Relaxed structures: P4/nmm HfSiS(001) on R3m GeTe(11-20)

6 cells of HfSiS(001) on 3 of GeTe(11-20), with [100] along [1-100]; the film is strained by +2.9% and +2.0% in the plane and −1.4% along its normal. The learned potential PET-MAD placed the film on the substrate, for up to three pairs of terminations. DFT then relaxed up to 6 Å on each side of the interface, with the rest of the substrate held and the rest of the film rigid, and the same atoms of each slab alone.

The interface (33 Ge, 24 Hf, 24 S, 24 Si and 33 Te atoms), relaxed in r2SCAN+rVV10:
138
Lattice="-4.0385 6.0019 0 -8.92 -6.0019 0 0 0 51.2" pbc="T T F"
Te -9.135 -3.241 6.717
Te -8.854 2.761 6.717
Te -4.534 2.761 6.717
Ge -8.939 0.068 6.987
Ge -4.619 0.068 6.987
Ge -0.3 0.068 6.987
Ge -6.84 -3.065 8.598
Ge -6.559 2.937 8.598
Ge -2.24 2.937 8.598
Te -11.156 -0.219 8.791
Te -6.836 -0.219 8.791
Te -2.517 -0.219 8.791
Te -9.098 -3.207 10.984
Te -4.778 -3.207 10.984
Te -4.497 2.795 10.984
Ge -8.726 0.078 11.063
Ge -4.406 0.078 11.063
Ge -0.087 0.078 11.063
Ge -6.639 -3.014 13.047
Te -11.106 -0.207 13.047
Te -6.787 -0.207 13.047
Te -2.467 -0.207 13.047
Ge -6.358 2.988 13.047
Ge -2.038 2.988 13.047
Te -9.087 -3.208 15.136
Te -4.768 -3.208 15.136
Ge -8.658 -0.013 15.136
Ge -4.338 -0.013 15.136
Ge -0.019 -0.013 15.136
Te -4.487 2.794 15.136
Ge -6.639 -3.014 17.224
Te -11.106 -0.207 17.224
Te -6.787 -0.207 17.224
Te -2.467 -0.207 17.224
Ge -6.358 2.988 17.224
Ge -2.038 2.988 17.224
Te -9.087 -3.208 19.312
Te -4.768 -3.208 19.312
Ge -8.658 -0.013 19.312
Ge -4.338 -0.013 19.312
Ge -0.019 -0.013 19.312
Te -4.487 2.794 19.312
Ge -6.639 -3.014 21.401
Te -11.106 -0.207 21.401
Te -6.787 -0.207 21.401
Te -2.467 -0.207 21.401
Ge -6.358 2.988 21.401
Ge -2.038 2.988 21.401
Te -9.089 -3.202 23.442
Ge -8.737 0.085 23.369
Ge -4.422 0.063 23.376
Ge -0.095 0.089 23.376
Te -4.776 -3.202 23.462
Te -4.517 2.785 23.467
Te -6.886 -0.188 25.589
Te -2.511 -0.223 25.607
Te -11.211 -0.191 25.662
Ge -6.52 2.921 25.744
Ge -2.257 2.949 25.684
Ge -6.859 -3.026 25.762
Ge -4.64 0.047 27.397
Te -9.177 -3.161 27.544
Ge -8.962 0.129 27.494
Ge -0.336 0.151 27.484
Te -4.466 2.718 27.593
Te -4.855 -3.197 27.689
S -4.513 -0.55 30.537
S -9.535 0.393 30.547
S -7.489 -2.556 30.557
S -1.572 1.39 30.558
S -6.552 2.417 30.555
S -3.548 4.461 30.564
Hf -7.979 -5.074 31.505
Hf -5.001 -3.072 31.455
Hf -9.992 -2.083 31.491
Hf -2.024 -1.076 31.501
Hf -7.019 -0.075 31.498
Hf -4.049 1.938 31.484
Si -6.483 -4.071 33.6
Si -8.983 -3.576 33.611
Si -3.519 -2.077 33.6
Si -6.008 -1.575 33.602
Si -8.507 -1.075 33.607
Si -11.002 -0.573 33.609
Si -0.542 -0.072 33.611
Si -3.04 0.427 33.607
Si -5.533 0.93 33.604
Si -8.032 1.427 33.602
Si -2.561 2.927 33.605
Si -5.057 3.427 33.609
Hf -7.497 -2.574 35.745
Hf -4.524 -0.573 35.745
Hf -9.517 0.427 35.745
Hf -1.551 1.427 35.745
Hf -6.543 2.428 35.745
Hf -3.57 4.428 35.745
S -7.974 -5.075 36.605
S -5.001 -3.075 36.605
S -9.994 -2.074 36.605
S -2.028 -1.074 36.605
S -7.02 -0.074 36.605
S -4.047 1.927 36.605
S -7.497 -2.575 38.511
S -4.523 -0.575 38.511
S -9.516 0.426 38.511
S -1.55 1.426 38.511
S -6.543 2.426 38.511
S -3.569 4.427 38.511
Hf -7.973 -5.077 39.371
Hf -5 -3.076 39.371
Hf -9.993 -2.076 39.371
Hf -2.027 -1.076 39.371
Hf -7.019 -0.075 39.371
Hf -4.046 1.925 39.371
Si -6.488 -4.074 41.483
Si -8.985 -3.575 41.481
Si -3.515 -2.074 41.483
Si -6.011 -1.575 41.481
Si -8.508 -1.073 41.483
Si -11.004 -0.575 41.481
Si -0.542 -0.073 41.483
Si -3.038 0.426 41.481
Si -5.534 0.927 41.483
Si -8.03 1.426 41.481
Si -2.561 2.928 41.483
Si -5.057 3.427 41.481
Hf -7.497 -2.574 43.587
Hf -4.524 -0.573 43.587
Hf -9.516 0.427 43.587
Hf -1.55 1.427 43.587
Hf -6.543 2.428 43.587
Hf -3.57 4.428 43.587
S -7.976 -5.075 44.529
S -5.002 -3.075 44.529
S -9.995 -2.074 44.529
S -2.029 -1.074 44.529
S -7.021 -0.074 44.529
S -4.048 1.927 44.529

The strained slab of P4/nmm HfSiS(001) alone (24 Hf, 24 S and 24 Si atoms), relaxed in r2SCAN+rVV10:
72
Lattice="-4.0385 6.0019 0 -8.92 -6.0019 0 0 0 28" pbc="T T F"
S -7.492 -2.571 6.98
S -4.519 -0.57 6.98
S -9.511 0.43 6.98
S -1.546 1.43 6.98
S -6.538 2.431 6.98
S -3.565 4.431 6.98
Hf -7.969 -5.072 7.936
Hf -4.996 -3.071 7.936
Hf -9.988 -2.071 7.936
Hf -2.022 -1.071 7.936
Hf -7.015 -0.07 7.936
Hf -4.042 1.931 7.936
Si -6.482 -4.072 10.049
Si -3.509 -2.071 10.049
Si -8.502 -1.071 10.049
Si -0.536 -0.071 10.049
Si -5.528 0.93 10.049
Si -2.555 2.93 10.049
Si -8.979 -3.571 10.051
Si -6.005 -1.571 10.051
Si -10.998 -0.57 10.051
Si -3.032 0.43 10.051
Si -8.025 1.43 10.051
Si -5.051 3.431 10.051
Hf -7.492 -2.572 12.187
Hf -4.519 -0.571 12.187
Hf -9.511 0.429 12.187
Hf -1.545 1.43 12.187
Hf -6.538 2.43 12.187
Hf -3.564 4.431 12.187
S -7.969 -5.073 13.047
S -4.996 -3.072 13.047
S -9.988 -2.072 13.047
S -2.022 -1.071 13.047
S -7.015 -0.071 13.047
S -4.042 1.93 13.047
S -7.491 -2.573 14.953
S -4.518 -0.572 14.953
S -9.51 0.428 14.953
S -1.544 1.428 14.953
S -6.537 2.429 14.953
S -3.564 4.429 14.953
Hf -7.968 -5.074 15.813
Hf -4.995 -3.074 15.813
Hf -9.987 -2.073 15.813
Hf -2.021 -1.073 15.813
Hf -7.014 -0.073 15.813
Hf -4.04 1.928 15.813
Si -6.483 -4.072 17.925
Si -8.979 -3.573 17.923
Si -3.509 -2.071 17.925
Si -6.005 -1.572 17.923
Si -8.502 -1.071 17.925
Si -10.998 -0.572 17.923
Si -0.536 -0.07 17.925
Si -3.032 0.428 17.923
Si -5.529 0.93 17.925
Si -8.025 1.429 17.923
Si -2.555 2.931 17.925
Si -5.052 3.429 17.923
Hf -7.491 -2.572 20.029
Hf -4.518 -0.571 20.029
Hf -9.511 0.429 20.029
Hf -1.545 1.43 20.029
Hf -6.537 2.43 20.029
Hf -3.564 4.431 20.029
S -7.97 -5.073 20.972
S -4.997 -3.072 20.972
S -9.989 -2.072 20.972
S -2.023 -1.072 20.972
S -7.016 -0.071 20.972
S -4.043 1.929 20.972
